Relaxed point defects in BaAl2O4 (P63)

Each is one defect in a periodic cell, named by the atoms that it adds and removes. Nearby atoms may have rearranged, and its site needn't be the most stable one. Unless it was free, the lattice is the bulk crystal's, which may come from another functional.

One interstitial Ag atom (AgAl32Ba16O64, charge +1), loosely relaxed in r2SCAN:
113
Lattice="10.4577 0 0 5.2289 9.0567 0 0 0 17.5781" pbc="T T T"
Ba 5.253 0.007 0.032
Ag 10.488 3.094 0.047
O 7.714 1.077 0.073
O 2.062 1.969 0.059
Ba 2.874 4.646 0.12
Ba 7.754 4.693 0.118
O 5.423 6.107 0.103
Al 10.529 5.976 1.664
Al 7.856 1.5 1.757
Al 2.497 1.615 1.753
O 4.236 1.787 1.911
O 9.589 1.8 1.926
Al 5.312 6.13 1.863
O 9.523 7.384 1.885
O 12.2 6.294 2.009
O 7.156 9.047 2.021
O 6.908 2.936 2.115
O 14.795 7.532 2.212
O 4.548 4.623 2.312
O 6.947 6.214 2.449
O 9.807 4.623 2.483
O 7.247 0.113 2.625
Al 5.233 3.032 2.643
O 1.657 2.827 2.704
Al 7.967 7.633 2.654
Al 13.134 7.55 2.768
Al 10.383 3.032 2.898
Ba 0.038 0.005 4.399
O 5.199 2.888 4.386
O 8.165 7.872 4.376
Ba 5.364 0.017 4.548
O 9.884 2.761 4.536
Ba 2.708 4.49 4.542
Ba 7.791 4.568 4.485
O 13.161 7.201 4.473
Al 5.242 2.982 6.145
Al 7.908 7.616 6.097
Al 10.353 2.939 6.216
Al 13.133 7.475 6.2
O 6.186 7.372 6.32
O 8.606 0.004 6.429
O 0.983 1.598 6.494
O 11.153 4.487 6.475
O 8.792 6.167 6.542
O 6.177 1.596 6.616
O 5.977 4.497 6.593
O 3.579 2.906 6.667
O 11.438 7.4 6.673
O 3.613 6.17 6.894
O 8.543 9.043 6.893
O 8.835 2.809 7.074
Al 5.354 6.048 7.11
Al 10.455 5.992 7.06
Al 7.819 1.382 7.17
Al 2.587 1.56 7.176
Ba 0.013 0.007 8.767
O 7.638 0.955 8.843
Ba 13.044 4.556 8.849
O 10.411 5.891 8.809
O 5.693 6.197 8.822
O 2.38 1.785 8.901
Ba 7.903 4.532 8.897
Ba 10.401 8.988 8.893
Al 7.817 1.396 10.516
Al 5.32 6.088 10.532
Al 2.526 1.557 10.632
Al 10.451 6.003 10.559
O 9.54 1.643 10.674
O 6.903 2.852 10.898
O 4.536 4.543 10.856
O 14.718 7.435 10.889
O 7.093 9.023 10.943
O 4.238 1.645 11.043
O 12.139 6.136 10.967
O 9.531 7.42 11.006
O 9.698 4.545 11.141
O 7.144 0.012 11.347
O 12.049 2.829 11.409
Al 5.242 3.036 11.426
O 6.865 6.206 11.358
Al 10.299 2.951 11.532
Al 13.092 7.484 11.527
Al 7.893 7.614 11.586
Ba 5.198 9.002 13.128
Ba 5.288 0.058 13.239
O 9.733 2.666 13.17
O 5.254 3.132 13.187
Ba 2.714 4.518 13.205
Ba 7.805 4.583 13.262
O 13.206 7.26 13.255
O 8.058 7.868 13.315
Al 10.334 2.946 14.769
Al 5.276 3.043 14.938
O 11.027 4.551 14.898
Al 13.106 7.483 14.977
Al 7.867 7.666 15.038
O 1.015 1.665 15.085
O 6.149 7.437 15.313
O 13.84 9.045 15.29
O 6.241 1.652 15.353
O 3.631 2.914 15.506
O 6.024 4.528 15.485
O 8.756 6.239 15.537
O 11.43 7.378 15.514
O 3.584 6.145 15.613
O 3.243 0.049 15.837
O 8.922 2.841 15.84
Al 10.461 5.937 15.807
Al 7.862 1.422 15.95
Al 2.523 1.64 15.944
Al 5.298 6.051 15.92
O 10.554 5.468 17.528
Ba 5.212 8.924 17.556

One interstitial Ag atom (AgAl32Ba16O64, charge +3), loosely relaxed in r2SCAN:
113
Lattice="10.4577 0 0 5.2289 9.0567 0 0 0 17.5781" pbc="T T T"
Ba 7.938 4.482 0.036
O 7.701 1.4 0.072
Ba 2.682 4.579 0.068
O 5.567 5.938 0.118
Al 2.52 1.574 1.551
O 4.252 1.807 1.631
Al 10.53 5.996 1.74
Al 7.819 1.455 1.807
Al 5.356 6.053 1.853
O 7.22 9.017 1.909
O 9.814 4.445 2.101
O 4.31 7.436 2.12
O 9.538 1.565 2.153
O 12.189 6.079 2.292
O 9.593 7.345 2.335
O 12.346 8.997 2.331
O 6.886 2.82 2.4
O 4.58 4.586 2.404
Al 5.146 2.944 2.612
O 6.92 6.269 2.611
O 1.735 2.734 2.651
Al 10.426 2.95 2.749
Al 13.131 7.486 2.699
Al 7.935 7.681 2.753
O 4.73 2.543 4.31
Ag 2.638 1.529 4.441
Ba 7.895 4.509 4.396
Ba 15.576 8.967 4.364
O 10.095 2.98 4.451
Ba 2.734 4.699 4.506
O 13.238 7.45 4.466
O 7.972 8.257 4.454
Ba 10.709 8.869 4.477
Al 5.217 2.89 6.009
Al 10.499 3.014 6.139
O 5.883 4.493 6.159
Al 13.19 7.534 6.234
Al 7.894 7.679 6.151
O 1.165 1.638 6.272
O 6.367 1.642 6.346
O 8.911 6.255 6.296
O 6.206 7.354 6.444
O 11.268 4.538 6.541
O 8.716 -0.001 6.614
O 11.509 7.439 6.685
O 3.615 6.146 6.785
O 3.703 2.833 6.859
O 8.992 2.829 6.985
Al 5.344 5.937 6.998
Al 10.492 6.044 7.027
Al 7.909 1.463 7.134
O 8.523 9.013 7.099
Al 2.611 1.552 7.288
O 5.603 5.799 8.728
O 7.608 1.314 8.845
O 10.341 6.016 8.773
Ba 5.26 9.008 8.78
O 2.099 1.861 8.91
Ba 7.955 4.416 8.918
Ba 13.098 4.589 8.861
Ba 10.515 8.963 8.91
Al 5.327 5.99 10.46
Al 10.453 6.019 10.53
Al 7.825 1.431 10.575
Al 2.504 1.562 10.595
O 4.273 7.373 10.688
O 4.249 1.644 10.823
O 9.547 1.605 10.837
O 7.112 9.017 10.914
O 4.516 4.526 10.98
O 9.715 4.511 10.983
O 12.13 6.128 10.987
O 6.914 2.852 11.062
O 9.553 7.421 11.056
O 6.912 6.167 11.177
O 12.397 9.013 11.24
O 1.65 2.831 11.438
Al 5.203 2.983 11.437
Al 10.367 2.989 11.528
Al 13.165 7.45 11.476
Al 7.879 7.583 11.535
Ba 5.243 9.036 13.139
Ba 5.259 0.009 13.215
O 5.097 2.934 13.187
O 9.942 2.984 13.212
Ba 7.76 4.557 13.246
O 13.453 7.275 13.198
Ba 2.666 4.496 13.275
O 7.949 7.783 13.278
Al 5.2 2.982 14.939
Al 10.371 2.991 14.897
Al 13.172 7.495 14.917
O 0.963 1.605 15.045
Al 7.855 7.621 15.024
O 11.44 7.389 15.216
O 8.576 0.015 15.339
O 11.172 4.497 15.305
O 6.162 1.589 15.357
O 5.968 4.497 15.358
O 8.79 6.19 15.437
O 6.15 7.41 15.363
O 3.561 2.916 15.516
O 8.798 2.89 15.649
O 3.581 6.189 15.702
O 3.259 0.028 15.759
Al 10.499 6.033 15.817
Al 7.812 1.474 15.91
Al 2.48 1.6 15.901
Al 5.307 6.002 15.959
O 1.931 1.939 17.542
Ba 15.634 9.039 17.534
O 10.6 6.098 17.569
Ba 10.524 8.97 17.573

One interstitial Ag atom (AgAl32Ba16O64, charge -1), loosely relaxed in r2SCAN:
113
Lattice="10.4577 0 0 5.2289 9.0567 0 0 0 17.5781" pbc="T T T"
O 7.661 1.059 0.073
O 2.347 1.848 0.079
Ba 7.969 4.587 0.102
Ba 12.988 4.585 0.101
O 5.679 6.091 0.075
Ba 10.458 8.878 0.095
Al 10.458 6.008 1.743
Al 7.824 1.389 1.792
Al 2.53 1.565 1.803
Al 5.327 6.069 1.795
O 9.545 1.617 2.026
O 14.728 7.445 2.039
O 7.09 9.023 2.064
O 12.124 6.116 2.228
O 9.536 7.416 2.181
O 9.69 4.537 2.262
O 4.184 1.609 2.401
O 6.967 2.809 2.378
O 4.521 4.612 2.363
O 12.059 2.852 2.564
O 6.893 6.224 2.576
O 12.408 9.008 2.574
Al 5.23 3.015 2.695
Al 10.323 2.989 2.767
Al 13.143 7.427 2.766
Al 7.904 7.645 2.758
Ba 5.231 9.035 4.322
Ba 5.293 0.1 4.478
O 9.931 2.897 4.468
O 5.24 3.042 4.483
Ba 2.681 4.406 4.471
Ba 7.728 4.517 4.48
O 13.401 7.119 4.467
O 8.076 7.991 4.462
Al 5.237 3.011 6.229
Al 10.358 2.951 6.157
Al 13.168 7.46 6.162
Al 7.872 7.634 6.155
O 6.151 7.374 6.338
O 8.576 0.021 6.364
O 0.986 1.593 6.362
O 11.154 4.48 6.524
O 8.788 6.184 6.559
O 11.451 7.381 6.551
O 6.164 1.611 6.698
O 3.567 2.891 6.713
O 5.979 4.497 6.753
O 8.846 2.801 7.037
Al 10.467 6.011 7.035
O 3.609 6.224 7.028
O 8.495 9.032 7.015
Al 7.83 1.376 7.166
Al 2.531 1.561 7.166
Al 5.352 6.071 7.174
O 7.758 0.899 8.844
O 2.154 1.844 8.849
O 10.471 5.991 8.798
O 5.8 6.292 8.849
Ba 5.235 9.051 8.751
Ba 13.007 4.55 8.864
Ba 7.922 4.562 8.876
Ba 10.458 8.949 8.867
Al 7.852 1.369 10.525
Al 2.509 1.551 10.536
Al 5.346 6.102 10.527
Al 10.467 6.017 10.561
O 4.247 1.647 10.784
O 9.555 1.63 10.819
O 6.91 2.829 10.782
O 4.56 4.546 10.75
O 14.731 7.442 10.854
O 7.107 9.011 10.856
O 12.138 6.154 11.028
O 9.517 7.404 11.015
O 9.741 4.518 11.066
Al 5.235 3.013 11.289
O 1.661 2.84 11.371
O 6.877 6.179 11.38
O 12.391 9.054 11.37
Al 10.38 2.97 11.572
Al 13.14 7.48 11.567
Al 7.872 7.613 11.568
O 5.224 3.031 13.028
Ba 5.224 0.088 13.237
Ba 7.774 4.447 13.245
Ba 2.72 4.487 13.235
Ba 5.238 9.033 13.204
O 10.003 2.827 13.272
O 13.397 7.224 13.275
O 7.974 7.975 13.273
Al 5.24 3.014 14.823
Al 10.402 2.948 14.974
Al 13.148 7.499 14.984
Al 7.853 7.611 14.979
O 6.334 1.655 15.08
O 3.519 2.758 15.109
O 5.89 4.625 15.118
O 8.63 0.006 15.303
O 0.958 1.561 15.295
O 11.194 4.497 15.259
O 8.784 6.153 15.314
O 6.141 7.445 15.295
O 11.42 7.412 15.329
O 8.875 2.851 15.828
Al 10.469 6.006 15.795
O 14.015 6.211 15.797
O 8.539 8.999 15.8
Al 7.834 1.436 15.939
Al 2.588 1.542 15.941
Al 5.303 6.044 15.936
Ba 0.011 0.001 17.538
Ag 5.245 2.983 17.527
O 10.473 5.96 17.558

One interstitial Ag atom (AgAl32Ba16O64, atomic moments summing to 0.6 μB), loosely relaxed in r2SCAN:
113
Lattice="10.4577 0 0 5.2289 9.0567 0 0 0 17.5781" pbc="T T T"
Ba 7.897 4.559 0.033
Ba 13.015 4.556 0.034
Ba 10.458 8.989 0.035
O 7.727 1.055 0.075
O 2.29 1.828 0.076
O 5.674 6.159 0.076
Al 10.457 6.034 1.588
Al 7.844 1.414 1.781
Al 2.535 1.549 1.783
Al 5.303 6.082 1.782
O 9.768 4.485 2.021
O 12.141 6.211 2.026
O 9.456 7.403 2.02
O 4.261 1.633 2.137
O 9.55 1.616 2.102
O 6.908 2.869 2.125
O 4.513 4.543 2.127
O 14.733 7.46 2.1
O 7.083 9.028 2.103
O 7.168 0.018 2.6
O 1.66 2.833 2.596
Al 5.229 3.017 2.613
O 6.849 6.197 2.602
Al 10.377 3.016 2.743
Al 13.109 7.474 2.744
Al 7.881 7.611 2.744
Ag 10.453 6.034 4.345
Ba 5.227 9.05 4.337
O 5.236 3.025 4.384
Ba 5.258 0.176 4.481
O 10.001 3.043 4.456
Ba 2.749 4.406 4.477
Ba 7.673 4.463 4.48
O 13.282 7.133 4.457
O 8.096 7.928 4.457
Al 5.231 3.017 6.156
Al 10.363 2.994 6.172
Al 13.138 7.471 6.172
Al 7.873 7.636 6.172
O 8.574 0.02 6.386
O 0.964 1.616 6.384
O 6.151 7.407 6.384
O 6.157 1.623 6.616
O 3.561 2.907 6.615
O 5.973 4.513 6.625
O 11.169 4.483 6.669
O 8.761 6.194 6.669
O 11.446 7.425 6.67
O 3.267 0.012 6.97
O 8.811 2.817 6.971
O 3.611 6.214 6.97
Al 7.805 1.39 7.147
Al 2.534 1.597 7.146
Al 10.459 6.034 7.127
Al 5.35 6.058 7.149
Ba 5.228 9.054 8.727
O 7.67 0.997 8.842
O 2.26 1.909 8.841
O 5.758 6.145 8.844
Ba 7.938 4.519 8.884
Ba 13.029 4.612 8.884
O 10.458 6.031 8.878
Ba 10.404 8.973 8.884
Al 7.833 1.385 10.538
Al 2.513 1.576 10.538
Al 5.338 6.089 10.539
Al 10.457 6.035 10.627
O 9.548 1.65 10.75
O 14.709 7.442 10.75
O 7.112 9.016 10.752
O 4.235 1.658 10.906
O 6.901 2.836 10.904
O 4.549 4.556 10.904
O 9.705 4.537 11.1
O 12.13 6.135 11.098
O 9.533 7.435 11.094
O 12.088 2.832 11.389
Al 5.228 3.016 11.405
O 6.864 6.226 11.394
O 12.418 9.052 11.393
Al 10.347 2.975 11.552
Al 13.162 7.47 11.552
Al 7.862 7.661 11.551
Ba 5.229 9.052 13.133
Ba 5.229 0.081 13.243
O 9.916 2.792 13.235
O 5.228 3.017 13.169
Ba 2.686 4.483 13.243
Ba 7.77 4.482 13.243
O 13.537 7.185 13.234
O 7.923 8.125 13.234
Al 10.355 2.947 14.918
Al 5.229 3.015 14.932
Al 13.183 7.488 14.917
Al 7.837 7.666 14.917
O 8.591 0.028 15.231
O 0.962 1.598 15.234
O 11.149 4.496 15.176
O 8.782 6.204 15.175
O 6.136 7.418 15.231
O 11.445 7.402 15.174
O 6.173 1.634 15.417
O 3.561 2.888 15.417
O 5.953 4.523 15.419
Al 10.459 6.035 15.67
O 8.822 2.855 15.767
O 14.028 6.206 15.766
O 8.525 9.039 15.765
Al 7.826 1.421 15.946
Al 2.552 1.562 15.946
Al 5.31 6.061 15.947
O 10.46 6.035 17.416
Ba 5.229 9.053 17.56

One interstitial Ag atom (AgAl32Ba16O64, charge +2, atomic moments summing to 0.9 μB), loosely relaxed in r2SCAN:
113
Lattice="10.4577 0 0 5.2289 9.0567 0 0 0 17.5781" pbc="T T T"
Ba 7.929 4.493 0.024
O 7.69 1.395 0.069
Ba 2.681 4.581 0.064
O 5.576 5.929 0.12
Al 2.521 1.572 1.554
O 4.253 1.798 1.641
Al 10.528 5.994 1.734
Al 7.823 1.452 1.803
Al 5.357 6.048 1.851
O 7.214 9.013 1.909
O 9.542 1.561 2.145
O 9.813 4.444 2.102
O 4.308 7.431 2.118
O 12.185 6.074 2.297
O 9.592 7.343 2.335
O 12.345 8.994 2.331
O 6.887 2.815 2.41
O 4.579 4.582 2.409
Al 5.147 2.941 2.618
O 6.916 6.269 2.623
O 1.733 2.727 2.658
Al 10.422 2.947 2.749
Al 13.129 7.481 2.698
Al 7.935 7.68 2.753
O 4.716 2.545 4.314
Ag 2.641 1.528 4.443
Ba 7.895 4.515 4.403
Ba 15.564 8.965 4.36
O 10.083 2.96 4.452
Ba 2.738 4.714 4.506
O 13.229 7.456 4.468
O 7.976 8.257 4.453
Ba 10.708 8.867 4.472
Al 5.216 2.895 6.007
Al 10.497 3.017 6.136
O 5.876 4.501 6.142
Al 7.894 7.68 6.149
Al 13.195 7.536 6.236
O 1.171 1.645 6.264
O 6.372 1.648 6.334
O 8.917 6.261 6.291
O 6.204 7.36 6.431
O 11.272 4.542 6.527
O 8.717 0.004 6.613
O 11.511 7.439 6.684
O 3.621 6.148 6.792
O 3.709 2.839 6.873
O 8.998 2.829 6.998
Al 5.354 5.94 6.999
Al 10.495 6.041 7.03
Al 7.905 1.468 7.137
O 8.516 9.013 7.102
Al 2.611 1.557 7.291
O 5.612 5.796 8.725
O 7.598 1.31 8.846
O 10.353 6.012 8.773
Ba 5.259 9.01 8.792
O 2.086 1.866 8.907
Ba 7.946 4.418 8.928
Ba 2.653 4.592 8.877
Ba 10.509 8.953 8.924
Al 5.329 5.987 10.455
Al 10.456 6.017 10.53
Al 7.821 1.431 10.578
Al 2.503 1.561 10.589
O 4.27 7.369 10.674
O 4.247 1.647 10.813
O 9.546 1.609 10.824
O 7.114 9.013 10.902
O 4.514 4.528 10.978
O 9.717 4.511 10.987
O 12.133 6.128 10.987
O 6.912 2.855 11.066
O 9.555 7.419 11.053
O 6.91 6.17 11.187
O 12.398 9.009 11.246
O 1.647 2.825 11.437
Al 5.199 2.985 11.44
Al 10.365 2.986 11.532
Al 13.171 7.447 11.481
Al 7.883 7.585 11.54
Ba 5.25 0.012 13.217
O 5.075 2.93 13.186
O 9.929 2.963 13.212
O 13.479 7.264 13.197
Ba 5.258 9.034 13.15
Ba 2.675 4.495 13.268
Ba 7.762 4.56 13.255
O 7.952 7.81 13.28
Al 5.197 2.983 14.934
Al 10.371 2.991 14.893
Al 13.176 7.495 14.91
Al 7.85 7.623 15.022
O 0.966 1.609 15.053
O 11.443 7.391 15.206
O 8.579 0.017 15.331
O 11.171 4.501 15.296
O 6.162 1.592 15.351
O 5.966 4.499 15.351
O 8.789 6.192 15.438
O 6.146 7.413 15.361
O 3.563 2.92 15.53
O 8.802 2.89 15.657
O 3.584 6.195 15.713
O 3.253 0.028 15.769
Al 10.5 6.037 15.811
Al 7.809 1.474 15.906
Al 2.481 1.603 15.91
Al 5.313 6.002 15.962
O 1.933 1.943 17.55
Ba 15.638 9.032 17.519
O 10.61 6.097 17.566
Ba 10.532 8.966 17.556

One interstitial Li atom (Al32Ba16LiO64, charge +1), loosely relaxed in r2SCAN:
113
Lattice="10.4577 0 0 5.2289 9.0567 0 0 0 17.5781" pbc="T T T"
Ba 5.263 0.036 0.027
Li 10.454 3.039 0.049
O 7.674 1.045 0.096
Ba 2.863 4.655 0.09
O 10.519 5.179 0.069
O 5.379 6.122 0.086
Ba 7.784 4.654 0.15
Al 7.883 1.614 1.73
Al 2.447 1.665 1.657
O 9.565 2.185 1.653
Al 10.555 6.003 1.676
O 4.187 1.882 1.773
Al 5.304 6.153 1.848
O 12.209 6.516 1.826
O 9.488 7.389 1.786
O 1.93 0.032 2.007
O 6.856 2.991 2.109
O 4.386 7.588 2.231
O 4.507 4.678 2.331
O 6.948 6.223 2.41
O 12.122 2.905 2.615
Al 5.174 3.068 2.616
Al 7.963 7.648 2.614
O 7.426 0.262 2.732
Al 13.166 7.64 2.742
O 9.969 4.811 2.792
Al 10.408 3.13 2.873
O 8.164 7.845 4.349
O 5.114 2.861 4.358
O 13.092 7.209 4.437
Ba 5.27 9.037 4.422
Ba 5.373 0.008 4.529
O 9.907 2.635 4.462
Ba 2.674 4.515 4.517
Ba 7.796 4.578 4.492
Al 5.195 2.974 6.118
Al 7.901 7.61 6.079
Al 10.328 2.916 6.153
Al 13.098 7.469 6.174
O 6.178 7.363 6.322
O 11.11 4.476 6.375
O 13.802 9.05 6.437
O 0.938 1.59 6.555
O 6.145 1.592 6.586
O 5.932 4.49 6.58
O 8.763 6.162 6.556
O 3.538 2.903 6.67
O 11.41 7.386 6.668
O 3.583 6.16 6.847
O 8.532 9.044 6.86
O 8.779 2.848 6.962
Al 10.436 5.962 7.03
Al 7.795 1.405 7.131
Al 5.318 6.046 7.1
Al 2.566 1.544 7.186
Ba 10.45 0.004 8.797
O 7.649 1.07 8.827
Ba 13.04 4.531 8.841
O 10.427 5.787 8.773
O 5.598 6.207 8.826
O 2.408 1.724 8.926
Ba 7.865 4.522 8.877
Ba 10.402 9 8.875
Al 7.795 1.404 10.526
Al 10.441 5.961 10.518
Al 5.285 6.075 10.551
Al 2.526 1.539 10.669
O 9.519 1.597 10.757
O 4.517 4.52 10.849
O 6.894 2.853 10.947
O 12.127 6.103 10.942
O 9.514 7.392 10.915
O 14.691 7.399 11.017
O 7.094 9.015 11.036
O 4.235 1.633 11.091
O 9.674 4.522 11.134
O 6.857 6.19 11.323
O 12.315 9.04 11.256
O 12.022 2.813 11.408
Al 5.229 3.036 11.461
Al 13.024 7.468 11.55
Al 10.276 2.94 11.573
Al 7.912 7.574 11.589
Ba 5.216 8.995 13.149
Ba 5.302 0.046 13.235
O 9.708 2.711 13.229
O 5.231 3.182 13.217
Ba 2.698 4.494 13.209
Ba 7.81 4.614 13.252
O 12.924 7.322 13.295
O 8.162 7.692 13.33
Al 10.41 2.922 14.803
O 1.172 1.685 14.891
Al 5.346 3.049 14.962
O 11.094 4.521 14.989
Al 13.093 7.437 15.029
Al 7.933 7.63 15.069
O 6.384 1.679 15.282
O 6.206 7.436 15.323
O 13.884 8.974 15.344
O 6.124 4.524 15.509
O 3.662 6.077 15.46
O 3.744 2.887 15.631
O 8.81 6.232 15.669
O 3.285 0.054 15.813
O 11.518 7.26 15.794
Al 2.554 1.645 15.934
Al 5.347 6.039 15.902
Al 7.952 1.391 15.987
Al 10.491 5.84 15.967
O 9.179 2.68 16.05
Ba 5.216 8.961 17.547
O 1.877 2.003 17.561

One interstitial Li atom (Al32Ba16LiO64, charge -1), loosely relaxed in r2SCAN:
113
Lattice="10.4577 0 0 5.2289 9.0567 0 0 0 17.5781" pbc="T T T"
O 2.214 1.861 0.008
Ba 7.892 4.641 0.048
O 7.345 1.285 0.13
Ba 2.779 4.494 0.061
O 5.626 6.137 0.078
Li 5.829 2.401 0.47
Al 2.587 1.581 1.693
Al 10.536 5.986 1.724
Al 7.81 1.433 1.827
Al 5.355 6.109 1.811
O 4.336 1.75 1.944
O 9.533 1.657 1.968
O 7.226 9.026 2.017
O 4.343 7.51 2.097
O 12.206 6.114 2.197
O 9.625 7.4 2.226
O 6.871 2.879 2.262
O 9.747 4.532 2.255
O 4.541 4.669 2.414
O 6.947 6.225 2.549
O 1.676 2.804 2.575
O 12.463 9.043 2.614
Al 10.388 2.98 2.727
Al 5.183 3.077 2.742
Al 7.971 7.634 2.749
Al 13.185 7.447 2.759
Ba 5.264 9.046 4.327
O 9.992 2.869 4.437
Ba 5.329 0.03 4.478
O 5.077 2.86 4.46
Ba 2.616 4.462 4.496
Ba 7.814 4.534 4.46
O 13.384 7.145 4.47
O 8.07 7.997 4.463
Al 10.354 2.95 6.146
Al 5.196 2.985 6.203
Al 13.168 7.473 6.166
Al 7.864 7.652 6.166
O 8.581 0.028 6.38
O 0.967 1.597 6.418
O 6.145 7.394 6.371
O 11.13 4.488 6.517
O 11.447 7.396 6.548
O 5.961 4.503 6.59
O 8.784 6.2 6.561
O 6.144 1.605 6.682
O 3.552 2.921 6.772
O 8.803 2.836 6.959
Al 10.463 6.024 7.04
O 3.593 6.212 7.004
O 8.487 9.048 7.028
Al 7.815 1.397 7.143
Al 5.337 6.046 7.13
Al 2.522 1.577 7.204
O 7.747 0.977 8.833
O 10.487 6.002 8.799
O 5.745 6.169 8.825
Ba 5.221 9.036 8.755
O 2.158 1.854 8.889
Ba 7.921 4.541 8.874
Ba 13.011 4.56 8.89
Ba 10.457 8.978 8.887
Al 7.837 1.393 10.527
Al 5.319 6.067 10.519
Al 2.49 1.554 10.581
Al 10.461 6.019 10.564
O 9.546 1.63 10.799
O 6.881 2.839 10.828
O 4.524 4.53 10.827
O 14.706 7.419 10.815
O 4.228 1.641 10.856
O 7.081 9.005 10.859
O 9.73 4.513 11.04
O 9.501 7.408 10.987
O 12.121 6.157 11.07
O 7.131 -0.001 11.32
O 6.87 6.166 11.325
O 1.633 2.825 11.433
Al 5.215 3.007 11.38
Al 7.856 7.599 11.543
Al 10.348 2.969 11.584
Al 13.128 7.498 11.563
O 5.222 3.03 13.127
Ba 5.2 0.095 13.236
Ba 7.749 4.471 13.244
Ba 5.233 9.038 13.192
O 9.884 2.804 13.261
Ba 2.736 4.521 13.274
O 13.418 7.339 13.278
O 7.959 7.921 13.25
Al 10.356 2.927 14.947
Al 5.235 3.03 14.959
Al 13.139 7.508 15.002
Al 7.836 7.608 14.962
O 0.942 1.547 15.193
O 6.244 1.597 15.16
O 3.499 2.858 15.205
O 11.161 4.469 15.197
O 5.962 4.623 15.177
O 8.78 6.169 15.345
O 11.402 7.382 15.276
O 6.126 7.451 15.289
O 13.807 9.046 15.497
O 14.014 6.168 15.713
O 8.506 9.032 15.738
Al 10.479 5.966 15.772
Al 2.551 1.573 15.885
O 8.862 2.823 15.861
Al 5.299 6.043 15.926
Al 7.763 1.462 15.991
Ba 0.064 0.003 17.517
O 10.51 5.977 17.538
Ba 10.392 8.752 17.546

One interstitial Li atom (Al32Ba16LiO64, atomic moments summing to 0.3 μB), loosely relaxed in r2SCAN:
113
Lattice="10.4577 0 0 5.2289 9.0567 0 0 0 17.5781" pbc="T T T"
O 1.978 1.988 0.01
Ba 5.254 0.11 0.054
O 7.721 0.998 0.105
Li 10.458 3.061 0.056
Ba 2.906 4.636 0.05
Ba 7.694 4.581 0.112
O 10.485 5.197 0.073
O 5.402 6.163 0.068
Al 2.466 1.631 1.718
Al 7.913 1.584 1.745
O 9.596 2.15 1.651
Al 10.544 6.001 1.679
Al 5.312 6.144 1.83
O 12.22 6.449 1.854
O 9.533 7.43 1.875
O 1.892 0.006 2.02
O 4.189 1.723 2.055
O 6.93 2.957 2.219
O 4.386 7.568 2.232
O 4.53 4.665 2.325
O 6.958 6.205 2.397
O 12.117 2.896 2.626
Al 5.209 3.055 2.608
Al 7.956 7.635 2.621
O 7.426 0.226 2.726
Al 13.166 7.607 2.735
O 9.957 4.8 2.789
Al 10.404 3.126 2.869
O 5.171 2.941 4.379
O 13.099 7.187 4.43
O 8.117 7.846 4.359
Ba 5.264 9.031 4.405
Ba 5.333 0.072 4.463
O 9.891 2.631 4.459
Ba 2.695 4.507 4.49
Ba 7.778 4.562 4.476
Al 10.318 2.919 6.146
Al 5.201 2.999 6.135
Al 7.89 7.618 6.089
Al 13.082 7.473 6.154
O 11.1 4.481 6.364
O 6.167 7.387 6.359
O 13.794 9.053 6.413
O 0.933 1.599 6.55
O 6.135 1.605 6.606
O 5.938 4.506 6.634
O 8.749 6.17 6.566
O 3.538 2.91 6.666
O 11.396 7.398 6.652
O 3.569 6.172 6.851
O 8.526 9.055 6.86
O 8.773 2.85 6.97
Al 10.429 5.97 7.016
Al 7.793 1.401 7.123
Al 5.301 6.064 7.115
Al 2.559 1.555 7.182
Ba 10.448 0.007 8.787
O 7.675 1.03 8.818
Ba 13.04 4.54 8.84
O 10.432 5.8 8.761
O 5.563 6.223 8.842
O 2.397 1.744 8.918
Ba 7.859 4.543 8.872
Ba 10.403 8.991 8.864
Al 7.803 1.395 10.516
Al 10.445 5.962 10.509
Al 5.276 6.077 10.568
Al 2.527 1.543 10.657
O 9.523 1.601 10.762
O 6.892 2.848 10.892
O 4.52 4.515 10.859
O 12.13 6.113 10.924
O 9.509 7.386 10.908
O 14.687 7.395 11.049
O 7.093 9.014 10.996
O 4.238 1.631 11.066
O 9.684 4.515 11.114
O 6.865 6.184 11.306
O 12.312 9.045 11.262
O 12.035 2.816 11.413
Al 5.241 3.024 11.457
Al 10.288 2.942 11.576
Al 13.014 7.473 11.566
Al 7.903 7.58 11.573
O 9.736 2.728 13.24
O 5.269 3.14 13.209
Ba 2.731 4.492 13.234
Ba 7.8 4.608 13.242
Ba 5.219 8.986 13.164
Ba 5.299 0.073 13.256
O 12.907 7.311 13.301
O 8.124 7.737 13.309
Al 10.411 2.918 14.833
O 1.114 1.631 14.966
Al 5.34 3.058 14.989
O 11.122 4.504 15.038
Al 13.07 7.448 15.031
Al 7.941 7.637 15.05
O 6.402 1.678 15.239
O 6.217 7.481 15.335
O 13.878 8.984 15.324
O 3.649 2.913 15.436
O 6.104 4.594 15.391
O 3.655 6.111 15.47
O 8.809 6.209 15.585
O 3.331 0.055 15.777
O 11.491 7.28 15.784
Al 2.566 1.633 15.914
Al 5.345 6.081 15.885
Al 7.948 1.39 15.993
Al 10.48 5.846 15.975
O 9.16 2.696 16.065
Ba 5.223 8.978 17.534
